Relaxed structures: Fm-3m VH2(111) on F-43m AlSb(111)B

9 cells of VH2(111) on 4 of AlSb(111)B, with [1-10] along [10-1]; the film is strained by −1.7% and −1.7% in the plane and +0.8% along its normal. The learned potential PET-MAD placed the film on the substrate, for up to three pairs of terminations. DFT then relaxed up to 6 Å on each side of the interface, with the rest of the substrate held and the rest of the film rigid, and the same atoms of each slab alone.

The interface (28 Al, 72 H, 28 Sb and 36 V atoms), relaxed in r2SCAN+rVV10:
164
Lattice="8.7189 0 0 4.3594 7.5508 0 0 0 46.08" pbc="T T F"
Sb 4.366 0.295 6.746
Sb 2.45 3.615 6.744
Sb 6.287 3.62 6.746
Al 8.725 2.696 6.788
Al 6.704 6.192 6.786
Al 10.739 6.187 6.792
Sb 4.363 7.543 6.879
Al 4.37 0.004 9.432
Al 2.187 3.78 9.43
Al 6.548 3.781 9.431
Al 0.009 0.005 9.587
Sb 2.207 1.273 10.396
Sb 6.532 1.274 10.395
Sb 4.367 5.019 10.395
Sb 8.728 5.04 10.372
Al 2.18 1.258 13.05
Al 6.539 1.258 13.05
Al 4.359 5.034 13.05
Al 8.719 5.034 13.05
Sb 4.359 2.517 13.939
Sb 8.719 2.517 13.939
Sb 6.539 6.292 13.939
Sb 10.899 6.292 13.939
Al 4.359 2.517 16.609
Al 8.719 2.517 16.609
Al 6.539 6.292 16.609
Al 10.899 6.292 16.609
Sb 0 0 17.499
Sb 4.359 0 17.499
Sb 2.18 3.775 17.499
Sb 6.539 3.775 17.499
Al 0 0 20.169
Al 4.359 0 20.169
Al 2.18 3.775 20.169
Al 6.539 3.775 20.169
Sb 2.18 1.258 21.058
Sb 6.539 1.258 21.058
Sb 4.359 5.034 21.058
Sb 8.719 5.034 21.058
Al 2.18 1.258 23.728
Al 6.539 1.258 23.728
Al 4.359 5.034 23.728
Al 8.719 5.034 23.728
Sb 4.351 2.512 24.562
Sb 8.723 2.517 24.59
Sb 6.541 6.302 24.574
Sb 10.903 6.293 24.736
Al 4.35 2.43 27.209
Al 8.887 2.416 27.23
Al 6.624 6.313 27.221
Al 10.888 6.321 27.496
Sb 6.622 3.706 27.96
Sb 0.135 0.012 28.397
Sb 4.305 0.033 28.4
Sb 2.221 3.686 28.383
Al 4.665 4.838 29.284
H 2.322 1.213 30.529
H 5.348 1.241 30.676
H 8.067 1.258 30.734
H 9.507 3.764 30.724
H 8.164 6.116 30.688
H 11.083 6.209 30.732
H 3.876 3.736 30.78
H 5.267 6.149 30.777
H 6.745 3.686 30.89
V 3.851 0.326 31.235
V 0.831 0.359 31.298
V 2.311 2.93 31.289
V 6.695 0.354 31.546
V 5.274 2.836 31.576
V 8.168 2.871 31.593
V 3.818 5.379 31.551
V 6.734 5.379 31.572
V 9.601 5.385 31.556
H 3.746 1.997 31.957
H 9.657 2.011 31.994
H 6.712 7.123 31.955
H 9.582 7.077 32.048
H 6.721 2.016 32.143
H 8.171 4.545 32.143
H 11.059 4.537 32.074
H 12.524 7.079 32.075
H 5.269 4.533 32.164
H 0.889 0.359 33.172
H 3.802 0.356 33.156
H 2.348 2.88 33.172
H 6.713 0.356 33.294
H 5.276 2.889 33.316
H 8.154 2.882 33.324
H 6.708 5.379 33.312
H 9.62 5.392 33.297
H 3.809 5.39 33.351
V 3.81 2.04 33.809
V 9.616 2.032 33.829
V 6.702 7.07 33.809
V 6.707 2.027 33.937
V 11.061 4.537 33.912
V 5.261 4.556 33.95
V 8.165 4.565 33.931
V 9.611 7.074 33.885
V 12.531 7.086 33.92
H 2.353 1.196 34.473
H 5.233 1.197 34.522
H 8.18 1.208 34.529
H 3.797 3.693 34.526
H 6.717 3.712 34.547
H 9.613 3.693 34.526
H 11.065 6.232 34.534
H 5.27 6.251 34.529
H 8.147 6.255 34.519
H 3.811 2.042 35.717
H 6.717 2.042 35.717
H 9.623 2.042 35.717
H 5.264 4.559 35.717
H 8.17 4.559 35.717
H 11.076 4.559 35.717
H 6.717 7.076 35.717
H 9.623 7.076 35.717
H 12.53 7.076 35.717
V 2.358 1.204 36.336
V 5.264 1.204 36.336
V 8.17 1.204 36.336
V 3.811 3.721 36.336
V 6.717 3.721 36.336
V 9.623 3.721 36.336
V 5.264 6.238 36.336
V 8.17 6.238 36.336
V 11.076 6.238 36.336
H 0.906 0.364 36.968
H 3.812 0.364 36.968
H 6.718 0.364 36.968
H 2.359 2.881 36.968
H 5.265 2.881 36.968
H 8.171 2.881 36.968
H 3.812 5.398 36.968
H 6.718 5.398 36.968
H 9.624 5.398 36.968
H 2.36 1.196 38.151
H 5.267 1.196 38.151
H 8.173 1.196 38.151
H 3.813 3.713 38.151
H 6.72 3.713 38.151
H 9.626 3.713 38.151
H 5.267 6.23 38.151
H 8.173 6.23 38.151
H 11.079 6.23 38.151
V 0.91 0.357 38.71
V 3.816 0.357 38.71
V 6.723 0.357 38.71
V 2.363 2.874 38.71
V 5.269 2.874 38.71
V 8.176 2.874 38.71
V 3.816 5.391 38.71
V 6.723 5.391 38.71
V 9.629 5.391 38.71
H 3.816 2.034 39.509
H 6.722 2.034 39.509
H 9.628 2.034 39.509
H 5.269 4.551 39.509
H 8.175 4.551 39.509
H 11.082 4.551 39.509
H 6.722 7.068 39.509
H 9.628 7.068 39.509
H 12.535 7.068 39.509

The strained slab of Fm-3m VH2(111) alone (72 H and 36 V atoms), relaxed in r2SCAN+rVV10:
108
Lattice="8.7189 0 0 4.3594 7.5508 0 0 0 22.4" pbc="T T F"
H 2.221 1.229 6.73
H 5.127 1.229 6.73
H 8.033 1.229 6.73
H 3.674 3.746 6.73
H 6.58 3.746 6.73
H 9.487 3.746 6.729
H 5.127 6.263 6.73
H 8.034 6.263 6.73
H 10.94 6.263 6.73
V 0.766 0.389 7.578
V 3.672 0.389 7.578
V 6.578 0.389 7.578
V 2.219 2.906 7.578
V 5.125 2.906 7.578
V 8.032 2.906 7.578
V 3.672 5.423 7.578
V 6.579 5.423 7.578
V 9.485 5.423 7.578
H 3.671 2.067 8.146
H 6.578 2.067 8.146
H 9.484 2.066 8.146
H 5.125 4.583 8.146
H 8.031 4.583 8.146
H 10.937 4.583 8.146
H 6.578 7.1 8.146
H 9.484 7.1 8.146
H 12.39 7.1 8.146
H 0.773 0.394 9.336
H 3.679 0.394 9.335
H 6.585 0.393 9.336
H 2.226 2.91 9.336
H 5.132 2.91 9.336
H 8.038 2.91 9.335
H 3.679 5.427 9.335
H 6.585 5.427 9.335
H 9.492 5.427 9.335
V 3.678 2.071 9.973
V 6.584 2.071 9.973
V 9.49 2.071 9.973
V 5.131 4.588 9.973
V 8.037 4.588 9.973
V 10.944 4.588 9.973
V 6.584 7.105 9.973
V 9.49 7.105 9.973
V 12.397 7.105 9.973
H 2.224 1.232 10.602
H 5.13 1.232 10.602
H 8.037 1.232 10.602
H 3.677 3.749 10.602
H 6.583 3.749 10.602
H 9.49 3.749 10.602
H 5.13 6.266 10.602
H 8.037 6.266 10.602
H 10.943 6.266 10.602
H 3.688 2.077 11.792
H 6.594 2.077 11.792
H 9.5 2.077 11.792
H 5.141 4.594 11.792
H 8.047 4.594 11.792
H 10.953 4.594 11.792
H 6.594 7.111 11.792
H 9.5 7.111 11.792
H 12.406 7.111 11.792
V 2.234 1.239 12.411
V 5.141 1.239 12.411
V 8.047 1.239 12.411
V 3.688 3.756 12.411
V 6.594 3.756 12.411
V 9.5 3.756 12.411
V 5.141 6.273 12.411
V 8.047 6.273 12.411
V 10.953 6.273 12.411
H 0.782 0.399 13.043
H 3.689 0.399 13.043
H 6.595 0.399 13.043
H 2.236 2.916 13.043
H 5.142 2.916 13.043
H 8.048 2.916 13.043
H 3.689 5.433 13.043
H 6.595 5.433 13.043
H 9.501 5.433 13.043
H 2.237 1.231 14.227
H 5.143 1.231 14.227
H 8.05 1.231 14.227
H 3.69 3.748 14.227
H 6.596 3.748 14.227
H 9.503 3.748 14.227
H 5.143 6.265 14.227
H 8.05 6.265 14.227
H 10.956 6.265 14.227
V 0.787 0.392 14.786
V 3.693 0.392 14.786
V 6.599 0.392 14.786
V 2.24 2.909 14.786
V 5.146 2.909 14.786
V 8.052 2.909 14.786
V 3.693 5.426 14.786
V 6.599 5.426 14.786
V 9.506 5.426 14.786
H 3.693 2.069 15.584
H 6.599 2.069 15.584
H 9.505 2.069 15.584
H 5.146 4.586 15.584
H 8.052 4.586 15.584
H 10.958 4.586 15.584
H 6.599 7.103 15.584
H 9.505 7.103 15.584
H 12.411 7.103 15.584

The interface (28 Al, 72 H, 28 Sb and 36 V atoms), relaxed in r2SCAN+rVV10:
164
Lattice="8.7189 0 0 4.3594 7.5508 0 0 0 48" pbc="T T F"
Sb 10.893 6.286 7.223
Al 10.906 4.044 8.918
Al 8.959 7.416 8.919
Al 12.836 7.406 8.909
Sb 2.177 1.254 9.443
Al 6.551 3.777 9.85
Sb 6.549 1.226 10.139
Sb 4.338 5.048 10.141
Sb 8.759 5.053 10.143
Al 2.179 1.258 12.408
Al 6.539 1.267 12.776
Al 4.367 5.029 12.778
Al 8.71 5.029 12.78
Sb 4.359 2.517 13.558
Sb 8.719 2.517 13.558
Sb 6.539 6.292 13.558
Sb 10.899 6.292 13.558
Al 4.359 2.517 16.228
Al 8.719 2.517 16.228
Al 6.539 6.292 16.228
Al 10.899 6.292 16.228
Sb 0 0 17.118
Sb 4.359 0 17.118
Sb 2.18 3.775 17.118
Sb 6.539 3.775 17.118
Al 0 0 19.787
Al 4.359 0 19.787
Al 2.18 3.775 19.787
Al 6.539 3.775 19.787
Sb 2.18 1.258 20.677
Sb 6.539 1.258 20.677
Sb 4.359 5.034 20.677
Sb 8.719 5.034 20.677
Al 2.18 1.258 23.347
Al 6.539 1.258 23.347
Al 4.359 5.034 23.347
Al 8.719 5.034 23.347
Sb 4.359 2.517 24.237
Sb 8.719 2.517 24.237
Sb 6.539 6.292 24.237
Sb 10.899 6.292 24.237
Al 4.355 2.51 26.87
Al 8.7 2.517 26.868
Al 6.534 6.272 26.868
Al 10.902 6.289 26.992
Sb 0.077 0.04 27.787
Sb 4.283 0.026 27.789
Sb 2.167 3.687 27.789
Sb 6.526 3.764 27.83
Al 3.574 0.452 30.449
Al 2.189 2.852 30.449
Sb 9.076 5.23 30.446
Al 0.808 0.455 30.455
Sb 6.542 0.866 30.456
Sb 4.032 5.216 30.456
Al 6.55 3.771 30.566
H 10.909 6.286 32.041
H 2.192 1.252 32.227
H 5.066 1.35 32.227
H 8.031 1.347 32.221
H 3.713 3.692 32.226
H 9.383 3.695 32.213
H 5.192 6.262 32.222
H 7.904 6.259 32.215
H 6.548 3.767 32.35
V 10.909 4.571 32.588
V 9.424 7.143 32.589
V 12.39 7.141 32.601
V 9.481 2.078 32.843
V 6.551 7.152 32.843
V 3.621 2.077 32.858
V 6.549 2.108 32.906
V 5.111 4.598 32.906
V 7.987 4.598 32.899
H 0.701 0.391 33.434
H 3.683 0.388 33.43
H 6.547 0.369 33.373
H 2.189 2.976 33.43
H 3.604 5.465 33.373
H 9.495 5.469 33.369
H 5.08 2.92 33.477
H 8.024 2.919 33.475
H 6.551 5.47 33.475
H 10.899 4.614 34.496
H 9.457 7.111 34.496
H 12.346 7.115 34.499
H 3.629 2.082 34.635
H 9.453 2.082 34.629
H 6.542 7.126 34.629
H 6.541 2.083 34.671
H 5.086 4.604 34.67
H 7.99 4.599 34.667
V 0.716 0.4 35.205
V 3.652 0.398 35.203
V 6.541 0.395 35.174
V 2.182 2.945 35.203
V 3.624 5.448 35.174
V 9.453 5.444 35.172
V 5.077 2.918 35.252
V 8.008 2.914 35.254
V 6.539 5.458 35.254
H 10.898 6.279 35.827
H 2.184 1.248 35.855
H 5.1 1.227 35.851
H 7.984 1.225 35.851
H 3.625 3.783 35.851
H 6.541 3.763 35.858
H 9.457 3.781 35.851
H 5.064 6.281 35.851
H 8.015 6.279 35.851
H 0.716 0.401 37.038
H 3.622 0.401 37.038
H 6.528 0.401 37.038
H 2.169 2.918 37.038
H 5.075 2.918 37.038
H 7.981 2.918 37.038
H 3.622 5.435 37.038
H 6.528 5.435 37.038
H 9.435 5.435 37.038
V 2.169 1.238 37.657
V 5.075 1.238 37.657
V 7.982 1.238 37.657
V 3.622 3.755 37.657
V 6.529 3.755 37.657
V 9.435 3.755 37.657
V 5.075 6.272 37.657
V 7.982 6.272 37.657
V 10.888 6.272 37.657
H 3.623 2.079 38.289
H 6.529 2.079 38.289
H 9.436 2.079 38.289
H 5.076 4.596 38.289
H 7.983 4.596 38.289
H 10.889 4.596 38.289
H 6.529 7.112 38.289
H 9.436 7.112 38.289
H 12.342 7.112 38.289
H 2.172 1.247 39.472
H 5.078 1.247 39.472
H 7.984 1.247 39.472
H 3.625 3.764 39.472
H 6.531 3.764 39.472
H 9.437 3.764 39.472
H 5.078 6.28 39.472
H 7.984 6.28 39.472
H 10.891 6.28 39.472
V 3.628 2.085 40.032
V 6.534 2.085 40.032
V 9.44 2.085 40.032
V 5.081 4.602 40.032
V 7.987 4.602 40.032
V 10.893 4.602 40.032
V 6.534 7.119 40.032
V 9.44 7.119 40.032
V 12.347 7.119 40.032
H 0.721 0.409 40.83
H 3.627 0.409 40.83
H 6.533 0.409 40.83
H 2.174 2.926 40.83
H 5.08 2.926 40.83
H 7.987 2.926 40.83
H 3.627 5.443 40.83
H 6.534 5.443 40.83
H 9.44 5.443 40.83
